Relaxed point defects in CdZnSi2As4 (I-4)

Each is one defect in a periodic cell, named by the atoms that it adds and removes. Nearby atoms may have rearranged, and its site needn't be the most stable one. Unless it was free, the lattice is the bulk crystal's, which may come from another functional.

Ag in place of one Cd atom (AgAs48Cd11Si24Zn12, atomic moments summing to 0.6 μB), relaxed in r2SCAN:
96
Lattice="-8.6287 -8.6287 -5.4847 8.6287 -8.6287 -5.4847 5.7525 -5.7525 10.9695" pbc="T T T"
As 1.589 -15.77 -9.626
Zn 0.019 -14.411 -8.264
As 1.378 -18.539 -6.925
As -4.366 -12.796 -6.907
As 1.381 -12.798 -6.927
Si 0.004 -17.257 -5.493
Cd 2.876 -14.383 -5.488
Si -5.734 -11.514 -5.478
Si 0.001 -11.515 -5.491
Si 5.742 -11.518 -5.487
Cd -2.874 -8.627 -5.484
Cd 2.879 -8.634 -5.484
Ag 8.63 -8.629 -5.475
As 1.281 -15.88 -4.06
As -1.287 -12.882 -4.06
As 4.459 -12.88 -4.05
As -4.457 -10.137 -4.056
As 1.282 -10.137 -4.062
As 7.047 -10.111 -4.138
As -1.281 -7.126 -4.056
As 4.458 -7.121 -4.054
As 4.461 -18.639 -4.047
Zn 8.63 -11.474 -2.784
Si -5.76 -8.624 -2.774
Si 5.766 -8.635 -2.773
Zn 2.876 -17.25 -2.737
Si -0.002 -14.38 -2.737
Si 5.749 -14.377 -2.734
Zn -2.873 -11.505 -2.732
Zn 2.87 -11.502 -2.735
Si 0.001 -8.632 -2.739
Zn -2.875 -5.753 -2.739
Zn 2.873 -5.75 -2.732
As -1.499 -15.664 -1.415
As 4.25 -15.662 -1.412
As 1.496 -13.096 -1.42
As 7.267 -13.083 -1.441
As -1.497 -9.915 -1.415
As 4.265 -9.914 -1.435
As -4.259 -7.346 -1.436
As 1.503 -7.349 -1.424
As 7.261 -7.35 -1.446
As -1.502 -4.17 -1.418
As 4.275 -21.425 -1.333
Si 2.864 -20.119 0.016
Cd 5.754 -17.257 0.01
Si -2.874 -14.378 0.017
Si 2.866 -14.378 0.014
Si 8.645 -14.369 0.002
Cd -5.754 -11.499 -0.008
Cd -0.003 -11.51 0.017
Cd 5.756 -11.51 -0.005
Si -2.885 -8.634 0.004
Si 2.885 -8.63 -0.004
Cd 0.005 -5.757 0.008
Cd 5.764 -5.77 -0.007
As 4.16 -18.755 1.436
As 1.581 -15.757 1.445
As 7.348 -15.741 1.423
As 4.162 -13.005 1.426
As 9.933 -13 1.445
As 1.601 -10.001 1.426
As 7.346 -10.001 1.421
As -1.601 -7.252 1.429
As 4.165 -7.257 1.425
As 1.604 -4.255 1.429
As -1.595 -13.005 1.45
Si 8.632 -17.25 2.734
Si 2.887 -11.5 2.746
Si 8.632 -11.497 2.748
Zn 0 -8.624 2.741
Zn 5.756 -8.627 2.748
Si 2.886 -5.755 2.75
Si 2.879 -17.256 2.754
Zn -0.026 -14.395 2.782
Zn 5.753 -14.373 2.751
Zn 11.538 -14.367 2.79
Si -2.883 -11.51 2.783
As 4.381 -15.973 4.061
As 10.13 -15.976 4.056
As 1.386 -12.786 4.053
As 7.134 -12.781 4.067
As -1.368 -10.209 4.061
As 4.385 -10.218 4.065
As 10.129 -10.211 4.06
As 1.384 -7.039 4.064
As 4.382 -4.47 4.066
Si 0.016 -11.493 5.474
Si 5.759 -11.496 5.498
Cd 2.893 -8.623 5.497
Cd 8.625 -8.632 5.495
As 1.289 -10.127 6.913
As 7.034 -10.119 6.936
As 4.473 -7.121 6.933
Si 5.757 -8.613 8.272
As 7.238 -7.329 9.63

Sb in place of one Si atom (As24Cd6SbSi11Zn6, charge -1), relaxed in r2SCAN:
48
Lattice="2.8762 -8.6287 -5.4847 2.8762 8.6287 -5.4847 8.6287 -2.8762 5.4847" pbc="T T T"
Zn 5.673 -2.833 -8.209
Si 8.62 -0.012 -8.23
Zn 5.661 2.886 -8.133
As 7.16 -1.372 -6.952
As 4.397 -4.466 -6.847
As 4.405 1.234 -6.813
Si 5.907 -0.056 -5.501
Cd 2.919 2.961 -5.524
Si 5.672 -5.787 -5.352
Cd 8.633 -2.915 -5.45
Cd 2.922 -2.827 -5.419
As 7.467 1.12 -4.252
As 4.305 4.685 -4.196
As 12.816 -4.365 -4.06
As 10.287 -1.431 -4.052
As 7.003 -4.369 -3.999
As 4.529 -1.296 -4.023
As 4.357 -7.118 -3.933
Sb 5.654 2.675 -2.948
Zn 2.871 0.094 -2.768
Zn 8.653 -5.72 -2.745
Si 11.56 -2.898 -2.728
Si 5.741 -2.85 -2.708
Zn 8.748 -0.15 -2.709
Zn 8.623 5.732 -2.714
As 1.475 -1.504 -1.568
As 7.302 -7.354 -1.488
As 9.988 1.596 -1.481
As 10.017 -9.904 -1.433
As 4.189 -4.098 -1.405
As 10.028 -4.148 -1.4
As 7.267 -1.585 -1.383
As 7.282 4.156 -1.388
As 4.081 1.431 -1.115
Cd 5.823 -5.686 -0.126
Si 2.8 -2.725 -0.071
Si 8.635 -8.63 -0.01
Si 8.665 -2.845 0.022
Cd 0.028 0.008 -0.01
Si 8.67 2.881 -0.009
Cd 5.813 -0.026 0.139
As 9.91 -7.242 1.426
As 7.341 -4.216 1.405
As 9.94 -1.406 1.408
As 4.147 -1.521 1.452
As 7.393 1.547 1.457
Si 8.599 -5.742 2.701
Si 8.65 0.035 2.767

Sb in place of one Si atom (As24Cd6SbSi11Zn6, charge -3), loosely relaxed in r2SCAN:
48
Lattice="2.8762 -8.6287 -5.4847 2.8762 8.6287 -5.4847 8.6287 -2.8762 5.4847" pbc="T T T"
Cd 5.766 0.061 -10.823
Zn 5.817 2.848 -8.182
Zn 5.43 -2.786 -8.084
As 7.756 -1.691 -7.851
As 4.477 1.117 -7.042
As 4.221 -4.497 -6.857
Sb 5.798 -0.998 -6.032
Cd 8.631 -2.726 -5.593
Si 5.763 -5.651 -5.5
Cd 3.073 2.684 -5.468
Si 5.747 5.731 -5.403
Cd 2.943 -2.776 -5.256
Cd 8.537 2.685 -5.24
As 4.605 -7.073 -4.052
As 12.68 -4.322 -4.083
As 6.993 -4.193 -4.101
As 10.132 -1.219 -4.103
As 6.726 1.264 -4.076
As 4.365 4.404 -3.989
As 4.338 -1.282 -3.644
Si 6.118 -8.52 -2.91
Zn 8.654 -5.575 -2.787
Si 11.421 -2.781 -2.815
Zn 8.519 0.237 -2.824
Si 5.779 2.932 -2.775
Zn 8.607 5.741 -2.768
Si 11.489 2.829 -2.662
Si 5.611 -2.882 -2.617
Zn 2.697 0.041 -2.487
As 7.402 -1.701 -1.551
As 9.975 -9.943 -1.406
As 7.367 -7.165 -1.409
As 10.084 -4.151 -1.387
As 4.223 1.704 -1.423
As 7.278 4.173 -1.374
As 4.279 -4.271 -1.276
As 1.404 -1.635 -1.272
As 10.042 1.494 -1.335
Cd 5.927 0.04 -0.33
Si 8.663 -8.558 -0.015
Si 8.637 -2.931 0.015
Si 8.63 2.851 -0.022
As 4.415 -1.454 1.172
As 7.287 1.515 1.401
As 9.94 -7.265 1.506
As 7.343 -4.31 1.473
As 9.891 -1.519 1.453
Si 8.555 -0.027 2.728

Sb in place of one Si atom (As24Cd6SbSi11Zn6, charge -2, atomic moments summing to 0.4 μB), relaxed in r2SCAN:
48
Lattice="2.8762 -8.6287 -5.4847 2.8762 8.6287 -5.4847 8.6287 -2.8762 5.4847" pbc="T T T"
Cd 5.705 0.071 -10.853
Zn 5.805 -2.836 -8.297
As 7.414 -1.252 -7.333
As 4.323 1.299 -6.994
As 4.384 -4.368 -6.919
Sb 5.379 -0.757 -5.727
Cd 8.597 -2.777 -5.62
Si 5.784 -5.628 -5.502
Cd 2.887 2.839 -5.47
Si 5.776 5.699 -5.493
Cd 2.911 -2.846 -5.34
Cd 8.544 2.593 -5.332
As 4.594 -7.091 -4.117
As 7.022 -4.222 -4.067
As 10.148 -1.313 -4.13
As 6.807 1.168 -4.06
As 4.486 4.346 -4.068
As 12.745 -4.334 -4.012
As 4.123 -1.47 -3.449
Si 6.029 -8.617 -2.988
Si 11.426 -2.8 -2.788
Zn 8.579 0.074 -2.811
Si 5.823 2.865 -2.8
Zn 2.952 -5.805 -2.743
Zn 8.643 -5.615 -2.749
Si 11.491 2.817 -2.704
Si 5.672 -2.918 -2.587
Zn 2.648 0.124 -2.405
As 7.326 -7.283 -1.49
As 7.362 -1.662 -1.464
As 10.018 -9.902 -1.447
As 10.054 -4.143 -1.368
As 9.971 1.556 -1.391
As 4.258 1.702 -1.409
As 7.27 4.198 -1.418
As 4.289 -4.323 -1.295
As 1.363 -1.654 -1.266
Cd 5.9 0.063 -0.21
Si 8.637 -8.612 -0.041
Si 8.632 -2.92 0.041
Si 8.632 2.925 -0.01
As 4.378 -1.519 1.2
As 7.331 -4.356 1.42
As 7.318 1.568 1.417
As 9.92 -7.304 1.457
As 9.888 -1.493 1.485
Zn 5.789 -2.902 2.698
Si 8.617 0.068 2.736

Sb in place of one Si atom (As48Cd12SbSi23Zn12, charge +1), relaxed in r2SCAN:
96
Lattice="-8.6287 -8.6287 -5.4847 8.6287 -8.6287 -5.4847 5.7525 -5.7525 10.9695" pbc="T T T"
As 1.586 -15.758 -9.554
Zn 0 -14.385 -8.249
As 1.385 -18.586 -6.946
As -4.394 -12.781 -6.937
As 1.363 -12.784 -6.935
Cd 2.93 -14.34 -5.567
Si 0.01 -11.458 -5.535
Si 5.746 -11.506 -5.49
Cd -2.884 -8.632 -5.486
Cd 2.872 -8.641 -5.475
As 1.431 -16.007 -4.206
As -1.426 -12.772 -4.21
As 4.484 -18.664 -4.069
As 4.472 -12.887 -4.064
As -4.491 -10.125 -4.075
As 1.276 -10.146 -4.05
As 7.03 -10.141 -4.063
As -1.285 -7.143 -4.065
As 4.464 -7.129 -4.06
Zn 2.937 -11.463 -2.769
Zn 8.623 -11.532 -2.769
Si -5.765 -8.629 -2.756
Si 5.758 -8.626 -2.755
Zn -2.869 -5.759 -2.755
Zn 2.926 -17.321 -2.721
Sb -0.001 -14.388 -2.74
Si 5.754 -14.385 -2.739
Zn -2.917 -11.459 -2.726
Si 0 -8.632 -2.74
Zn 2.864 -5.765 -2.747
As -4.236 -7.369 -1.456
As 4.249 -21.423 -1.42
As 4.247 -15.67 -1.432
As 7.252 -13.1 -1.431
As -1.5 -9.917 -1.425
As 4.275 -9.901 -1.419
As 1.499 -7.357 -1.427
As 7.274 -7.358 -1.448
As -1.509 -4.175 -1.416
As 1.617 -12.955 -1.288
Si 8.625 -8.69 -0.051
Cd 5.696 -5.812 -0.079
Cd 5.749 -17.266 -0.001
Si 2.931 -14.39 0.042
Si 8.626 -14.379 -0.001
Cd 5.764 -11.507 -0.004
Si -2.878 -8.636 0.001
Si 2.871 -8.638 -0.002
Cd -0.007 -5.771 -0.002
Si 2.866 -2.886 -0.005
Cd -0.006 -0.01 0.001
Cd -0.05 -11.46 0.079
As 4.153 -18.762 1.423
As 7.345 -15.759 1.416
As 1.6 -15.741 1.436
As -1.603 -13.033 1.446
As 9.906 -13.007 1.426
As 7.346 -9.996 1.434
As -1.602 -7.262 1.428
As 4.149 -7.261 1.423
As 1.594 -4.27 1.412
As 4.186 -12.995 1.45
As 1.601 -9.99 1.455
Si 2.879 -17.258 2.738
Si 8.63 -17.256 2.733
Zn 5.782 -14.372 2.744
Si 8.63 -11.506 2.744
Zn 5.688 -8.677 2.72
Si 2.87 -5.757 2.745
Zn -0.004 -14.39 2.763
Zn 11.481 -14.373 2.764
Si -2.872 -11.516 2.758
Si 2.867 -11.517 2.759
Zn -0.008 -8.618 2.756
As 4.372 -15.944 4.028
As 4.386 -4.478 4.047
As 10.116 -15.979 4.062
As 1.366 -12.796 4.063
As 7.142 -12.787 4.069
As -1.375 -10.223 4.058
As 4.357 -10.242 4.074
As 10.131 -10.227 4.059
As 1.376 -7.035 4.066
As 7.009 -7.185 4.205
Si -0.004 -11.505 5.484
Si 5.749 -11.518 5.486
Si 11.503 -11.511 5.487
Cd 2.861 -8.638 5.487
Si 5.693 -5.753 5.537
Cd 2.877 -2.896 5.482
Cd 8.67 -8.692 5.56
As 1.278 -10.142 6.913
As 7.007 -10.149 6.932
As 4.428 -7.141 6.944
Si 5.736 -8.636 8.246
As 7.245 -7.353 9.544

Sb in place of one Si atom (As48Cd12SbSi23Zn12, atomic moments summing to 0.6 μB), relaxed in r2SCAN:
96
Lattice="-8.6287 -8.6287 -5.4847 8.6287 -8.6287 -5.4847 5.7525 -5.7525 10.9695" pbc="T T T"
As 1.562 -15.741 -9.544
Zn -0.015 -14.365 -8.225
As 1.374 -18.612 -6.984
As -4.4 -12.767 -6.955
As 1.343 -12.761 -6.917
Cd 2.908 -14.351 -5.572
Si 5.734 -11.505 -5.487
Si -0.044 -11.432 -5.539
Cd 8.618 -8.636 -5.483
Cd 2.862 -8.632 -5.447
As 1.471 -16.056 -4.234
As -1.473 -12.707 -4.23
As 4.484 -18.665 -4.061
As 4.461 -12.889 -4.072
As 1.262 -10.15 -4.052
As -4.496 -10.117 -4.079
As 7.025 -10.141 -4.067
As -1.291 -7.144 -4.07
As 4.472 -7.122 -4.051
Sb -0.016 -14.396 -2.756
Zn 8.615 -11.556 -2.797
Zn 2.938 -11.46 -2.761
Si -5.78 -8.629 -2.77
Zn -2.874 -5.766 -2.764
Zn 2.923 -17.32 -2.728
Si 5.746 -14.385 -2.743
Zn -2.931 -11.441 -2.728
Si -0.008 -8.638 -2.746
Si 5.771 -8.615 -2.745
Zn 2.854 -5.768 -2.741
As -4.241 -7.374 -1.467
As 4.245 -21.41 -1.413
As 4.238 -15.652 -1.431
As 7.249 -13.102 -1.434
As -1.497 -9.919 -1.414
As 4.277 -9.886 -1.427
As 1.49 -7.365 -1.427
As 7.285 -7.359 -1.429
As -1.525 -4.174 -1.416
As 1.654 -12.928 -1.282
Si 8.665 -8.702 -0.056
Cd 5.71 -5.779 -0.085
Si 2.873 -20.126 0.01
Cd 5.746 -17.253 -0.013
Si 8.637 -14.369 -0.001
Si 2.935 -14.344 0.042
Cd 5.766 -11.486 -0.007
Si -2.886 -8.641 -0.002
Si 2.87 -8.637 0.002
Cd -0.021 -5.779 -0.012
Si 2.865 -2.881 -0.013
Cd -0.032 -11.48 0.071
As 4.156 -18.747 1.424
As 1.599 -15.722 1.417
As 7.348 -15.75 1.407
As -1.614 -13.048 1.427
As 9.91 -12.991 1.433
As 7.353 -9.987 1.428
As -1.61 -7.264 1.428
As 4.157 -7.251 1.405
As 1.595 -4.282 1.392
As 4.203 -12.973 1.457
As 1.596 -9.986 1.458
Si 8.613 -17.254 2.737
Si 2.872 -17.234 2.72
Zn -0.016 -14.393 2.745
Zn 5.802 -14.34 2.723
Si -2.866 -11.528 2.744
Si 8.629 -11.489 2.746
Zn 5.676 -8.677 2.719
Si 2.879 -5.755 2.736
Zn 11.454 -14.36 2.799
Si 2.857 -11.519 2.757
Zn -0.008 -8.616 2.755
As 4.379 -15.908 3.982
As 4.384 -4.482 4.05
As 10.092 -15.979 4.076
As 1.349 -12.799 4.059
As 7.15 -12.773 4.076
As -1.379 -10.225 4.054
As 4.343 -10.241 4.067
As 10.13 -10.214 4.07
As 1.377 -7.028 4.057
As 6.943 -7.228 4.232
Cd 2.869 -14.39 5.468
Si -0.014 -11.506 5.489
Si 5.74 -11.51 5.485
Cd 2.865 -8.628 5.494
Si 5.668 -5.793 5.541
Cd 2.879 -2.886 5.469
Cd 8.648 -8.674 5.562
As 6.998 -10.154 6.943
As 1.271 -10.135 6.914
As 4.387 -7.126 6.986
Si 5.719 -8.635 8.247
As 7.234 -7.354 9.541

Sn in place of one As atom (As23Cd6Si12SnZn6, charge +3), relaxed in r2SCAN:
48
Lattice="2.8762 -8.6287 -5.4847 2.8762 8.6287 -5.4847 8.6287 -2.8762 5.4847" pbc="T T T"
Zn 5.664 -3.001 -8.302
Si 8.585 -0.072 -8.262
As 7.092 -1.445 -7.067
As 4.329 1.257 -7.002
As 4.373 -4.478 -6.868
Si 5.714 -0.13 -5.704
Cd 8.53 -2.855 -5.453
Cd 2.883 8.588 -5.486
Si 5.728 -5.756 -5.429
Si 11.527 -0.044 -5.442
As 4.451 -7.165 -4.055
As 12.797 -4.413 -4.068
As 10.243 -1.464 -4.093
As 4.483 -1.338 -4.07
Sn 7.083 1.301 -4.08
As 4.467 4.339 -4.141
As 7.042 -4.408 -4.018
Zn 2.858 -5.779 -2.786
Si 11.485 -2.968 -2.751
Si 5.76 -2.875 -2.761
Zn 2.899 0.048 -2.759
Zn 8.573 -5.773 -2.672
Zn 8.917 -0.114 -2.618
Si 5.717 3.047 -2.595
As 1.547 -1.565 -1.455
As 7.245 -1.526 -1.463
As 10.012 -9.927 -1.394
As 7.227 -7.478 -1.4
As 4.216 -4.188 -1.443
As 9.964 -4.172 -1.394
As 4.232 1.643 -1.428
As 9.988 1.665 -1.405
As 7.29 4.249 -1.349
Cd 6.017 -5.582 -0.164
Cd 11.474 -5.749 0.025
Si 2.885 -2.861 0.002
Si 8.645 -2.812 0.02
Cd 11.489 -0.059 -0.037
Cd 5.733 0.03 -0.012
Si 8.571 2.878 0.072
As 9.897 -7.25 1.448
As 4.189 -1.502 1.405
As 7.353 -4.166 1.481
As 9.911 -1.442 1.455
As 7.285 1.49 1.479
Si 8.653 -5.722 2.756
Zn 5.741 -2.816 2.775
Si 8.599 0.016 2.797

Sn in place of one As atom (As47Cd12Si24SnZn12, charge -1), relaxed in r2SCAN:
96
Lattice="-8.6287 -8.6287 -5.4847 8.6287 -8.6287 -5.4847 5.7525 -5.7525 10.9695" pbc="T T T"
As 1.598 -15.734 -9.537
Zn -0.008 -14.382 -8.206
As 1.362 -18.582 -6.973
As -4.358 -12.796 -6.906
As 1.382 -12.765 -6.929
Cd 2.862 -20.092 -5.482
Cd -2.829 -14.387 -5.48
Cd 2.945 -14.317 -5.541
Si -0.01 -11.509 -5.48
Si 5.774 -11.486 -5.476
Sn 1.382 -15.885 -4.057
As 4.497 -12.848 -4.058
As -4.483 -10.117 -4.071
As 1.28 -10.139 -4.06
As 7.046 -10.103 -4.071
As -1.264 -7.127 -4.072
As 4.439 -7.142 -4.058
As 4.508 -18.652 -4.046
As -1.316 -12.831 -4.034
Zn 8.641 -11.52 -2.799
Si 5.723 -8.63 -2.75
Zn -2.864 -5.758 -2.766
Zn 2.961 -17.316 -2.684
Si 5.751 -14.366 -2.723
Si -0.027 -14.312 -2.687
Zn -2.898 -11.476 -2.743
Zn 2.868 -11.511 -2.73
Si -5.761 -8.626 -2.744
Si 0.006 -8.634 -2.74
Zn 2.87 -5.741 -2.74
As -4.225 -7.35 -1.464
As 7.229 -7.376 -1.461
As 4.254 -21.406 -1.416
As -1.523 -15.618 -1.392
As 4.285 -15.65 -1.378
As 7.269 -13.07 -1.448
As 1.49 -13.038 -1.371
As -1.494 -9.914 -1.414
As 4.252 -9.926 -1.416
As 1.505 -7.347 -1.429
As -1.501 -4.162 -1.427
Si 8.599 -8.682 -0.067
Cd 5.771 -17.256 0.042
Cd 0.001 -17.235 -0.037
Si 2.866 -14.367 0.005
Si 8.639 -14.342 -0.006
Cd 5.735 -11.541 0.013
Si -2.874 -8.621 -0.001
Si 2.888 -8.62 0.006
Cd -0.013 -5.771 -0.008
Si 2.884 -2.883 -0.008
Cd -0.001 -11.473 0.056
As 4.151 -18.769 1.433
As 1.595 -15.761 1.422
As 7.368 -15.717 1.423
As -1.586 -13.027 1.444
As 4.137 -13.013 1.446
As 9.923 -12.987 1.434
As 7.319 -10.034 1.404
As -1.606 -7.247 1.438
As 4.179 -7.246 1.428
As 1.606 -4.278 1.393
As 1.604 -9.967 1.458
Si 2.881 -17.255 2.743
Si 8.623 -17.225 2.742
Zn 5.753 -14.367 2.747
Si -2.85 -11.517 2.749
Si 8.632 -11.484 2.739
Zn 5.791 -8.609 2.748
Si 2.892 -5.744 2.743
Zn 0.015 -14.39 2.75
Zn 11.489 -14.368 2.774
Si 2.885 -11.483 2.758
Zn -0.006 -8.606 2.762
As 4.386 -15.971 4.049
As 10.128 -15.973 4.075
As 1.383 -12.777 4.065
As 7.137 -12.776 4.053
As -1.37 -10.214 4.069
As 4.394 -10.201 4.065
As 10.147 -10.23 4.079
As 1.383 -7.016 4.065
As 4.368 -4.447 4.074
Cd -2.861 -14.36 5.487
Cd 2.884 -14.385 5.48
Cd 8.609 -14.384 5.476
Si 0.009 -11.491 5.494
Si 5.769 -11.496 5.482
Si 11.483 -11.524 5.508
Cd 2.879 -8.621 5.489
Si 5.722 -5.75 5.514
As 1.282 -10.114 6.921
As 7.043 -10.109 6.903
As 4.444 -7.116 6.945
Si 5.75 -8.623 8.233
As 7.255 -7.345 9.548

Sn in place of one As atom (As47Cd12Si24SnZn12, charge +1), loosely relaxed in r2SCAN:
96
Lattice="-8.6287 -8.6287 -5.4847 8.6287 -8.6287 -5.4847 5.7525 -5.7525 10.9695" pbc="T T T"
As 1.584 -15.747 -9.546
Zn -0.025 -14.372 -8.251
As -4.372 -12.792 -6.925
As 1.326 -12.813 -6.873
Cd 3.08 -14.264 -5.62
Cd -2.875 -14.376 -5.481
Si -0.026 -11.486 -5.452
Si 5.744 -11.51 -5.481
Cd 8.624 -8.639 -5.477
As 4.52 -18.681 -4.05
As -4.462 -10.127 -4.094
As 1.281 -10.104 -4.064
As 7.016 -10.136 -4.064
As -1.292 -7.122 -4.055
As 4.409 -7.114 -4.11
Sn 1.219 -16.077 -3.978
As -1.362 -12.812 -4.044
As 4.47 -12.846 -3.98
Zn 8.606 -11.577 -2.82
Si -5.771 -8.657 -2.797
Si 5.678 -8.626 -2.814
Zn 2.86 -5.739 -2.75
Zn 3.09 -17.29 -2.674
Si 5.769 -14.369 -2.691
Si -0.08 -14.264 -2.69
Zn -2.924 -11.458 -2.708
Zn 2.835 -11.462 -2.697
Si -0.004 -8.617 -2.735
Zn -2.886 -5.748 -2.732
As 10.001 -10.005 -1.556
As 7.161 -7.331 -1.542
As 4.256 -21.414 -1.411
As -1.533 -15.628 -1.396
As 7.269 -13.072 -1.386
As 1.484 -13.049 -1.384
As -1.493 -9.904 -1.413
As 4.249 -9.894 -1.409
As -4.253 -7.426 -1.43
As 1.503 -7.34 -1.436
As -1.506 -4.168 -1.415
As 4.304 -15.639 -1.347
Si 8.584 -8.664 -0.298
Si 2.876 -20.129 0.003
Cd 5.792 -17.273 0.043
Cd -0.004 -17.232 -0.001
Si 2.873 -14.352 0.016
Si 8.644 -14.379 0.026
Cd 11.48 -11.478 0.02
Cd 5.778 -11.442 0.034
Si -2.848 -8.64 0.038
Si 2.868 -8.607 0.011
Cd -0.009 -5.777 -0.009
Si 2.877 -2.89 -0.012
Cd -0.006 -11.475 0.052
As 4.147 -18.745 1.422
As 1.595 -15.739 1.431
As -1.58 -13.021 1.448
As 4.167 -12.97 1.432
As 9.924 -13 1.446
As 7.444 -9.867 1.441
As 4.159 -7.236 1.429
As 1.603 -4.289 1.393
As 7.351 -15.747 1.462
As 1.593 -9.97 1.451
As -1.59 -7.24 1.46
Si 2.874 -17.247 2.741
Zn 5.743 -14.358 2.745
Si 8.654 -11.472 2.729
Si 8.625 -17.274 2.763
Zn 0.007 -14.385 2.757
Zn 11.499 -14.372 2.772
Si -2.841 -11.53 2.77
Si 2.875 -11.479 2.751
Zn 0.003 -8.614 2.77
Zn 5.735 -8.592 2.753
Si 2.881 -5.744 2.759
As 4.391 -15.971 4.044
As 7.114 -12.738 4.034
As 10.115 -15.991 4.071
As 1.385 -12.781 4.06
As -1.36 -10.219 4.072
As 4.379 -10.197 4.062
As 10.148 -10.191 4.062
As 1.383 -7.028 4.08
As 4.364 -4.452 4.086
Cd 8.589 -14.367 5.429
Cd 2.895 -14.378 5.466
Si 0.006 -11.509 5.49
Si 5.746 -11.479 5.494
Cd 2.873 -8.629 5.508
Si 5.725 -5.738 5.528
As 1.278 -10.138 6.925
As 7.032 -10.108 6.912
As 4.446 -7.121 6.942
Si 5.745 -8.62 8.24
As 7.253 -7.347 9.552

Sn in place of one As atom (As47Cd12Si24SnZn12, atomic moments summing to 0.5 μB), relaxed in r2SCAN:
96
Lattice="-8.6287 -8.6287 -5.4847 8.6287 -8.6287 -5.4847 5.7525 -5.7525 10.9695" pbc="T T T"
As 1.589 -15.739 -9.55
Zn -0.02 -14.386 -8.236
As 1.357 -18.605 -6.996
As -4.363 -12.796 -6.914
As 1.355 -12.81 -6.89
Cd 3.039 -14.316 -5.57
Cd -2.854 -14.39 -5.483
Si -0.02 -11.504 -5.466
Si 5.765 -11.5 -5.487
As 4.52 -18.676 -4.071
As -4.485 -10.122 -4.081
As 1.282 -10.135 -4.065
As 7.034 -10.116 -4.076
As -1.268 -7.137 -4.073
As 4.434 -7.12 -4.092
Sn 1.334 -15.934 -4.041
As -1.346 -12.819 -4.041
As 4.496 -12.848 -4.021
Zn 8.626 -11.544 -2.817
Si -5.78 -8.643 -2.769
Si 5.712 -8.622 -2.781
Zn -2.866 -5.764 -2.77
Zn 3.072 -17.292 -2.688
Si 5.771 -14.372 -2.712
Si -0.054 -14.275 -2.685
Zn -2.916 -11.465 -2.733
Zn 2.86 -11.494 -2.721
Si 0.009 -8.636 -2.741
Zn 2.87 -5.744 -2.745
As -4.229 -7.394 -1.467
As 7.206 -7.358 -1.492
As 4.253 -21.407 -1.425
As -1.518 -15.633 -1.407
As 4.306 -15.639 -1.354
As 7.275 -13.079 -1.429
As 1.488 -13.034 -1.372
As -1.488 -9.917 -1.42
As 4.253 -9.913 -1.424
As 1.508 -7.35 -1.437
As -1.503 -4.173 -1.43
Si 8.575 -8.688 -0.141
Cd 5.785 -17.271 0.043
Cd -0.002 -17.238 -0.015
Si 2.861 -14.363 0.012
Si 8.642 -14.367 0.007
Cd 5.737 -11.524 0.003
Cd 11.484 -11.486 -0.008
Si -2.854 -8.634 0.003
Si 2.883 -8.621 0.003
Cd -0.005 -5.776 -0.018
Si 2.879 -2.89 -0.013
Cd -0.002 -11.467 0.063
As 4.149 -18.759 1.424
As 1.596 -15.758 1.427
As 7.364 -15.742 1.448
As -1.579 -13.032 1.437
As 4.144 -13.005 1.441
As 9.92 -12.996 1.434
As 7.333 -10 1.402
As -1.597 -7.247 1.437
As 4.17 -7.249 1.426
As 1.604 -4.285 1.39
As 1.605 -9.968 1.457
Si 2.88 -17.255 2.743
Zn 5.755 -14.365 2.746
Si -2.843 -11.53 2.747
Si 8.634 -11.477 2.722
Zn 5.766 -8.615 2.746
Si 2.886 -5.749 2.744
Si 8.63 -17.263 2.763
Zn 0.011 -14.392 2.755
Zn 11.495 -14.373 2.761
Si 2.882 -11.486 2.755
Zn -0.002 -8.611 2.76
As 4.39 -15.973 4.044
As 7.138 -12.763 4.047
As 10.148 -10.184 4.037
As 10.126 -15.98 4.07
As 1.383 -12.783 4.059
As -1.368 -10.219 4.06
As 4.387 -10.206 4.066
As 1.383 -7.026 4.066
As 4.37 -4.457 4.069
Cd -2.872 -14.37 5.478
Cd 2.883 -14.389 5.472
Cd 8.606 -14.383 5.464
Si 0.007 -11.5 5.485
Si 5.762 -11.496 5.483
Si 11.496 -11.498 5.479
Cd 2.876 -8.624 5.49
Si 5.731 -5.752 5.507
As 1.281 -10.128 6.916
As 7.038 -10.116 6.905
As 4.452 -7.12 6.933
Si 5.748 -8.626 8.231
As 7.252 -7.35 9.545
